Relaxed surfaces of NbS2 (R-3m)

Miller indices refer to the conventional cell with roughly a = 3.4 Å, c = 17.9 Å. A slab's termination, or an adsorbate's site, needn't be the most stable one. Unless it was free, the lattice is the bulk crystal's, which may come from another functional.

A (0001) slab (3 Nb and 6 S atoms), relaxed in r2SCAN+rVV10:
9
Lattice="3.3728 0 0 -1.6864 2.921 0 0 0 29.9978" pbc="T T F"
S 0 0 7.387
Nb 0 1.947 8.916
S 1.686 0.974 10.441
S 0 1.947 13.471
Nb 1.686 0.974 14.999
S 0 0 16.526
S 1.686 0.974 19.557
Nb 0 0 21.082
S 0 1.947 22.611
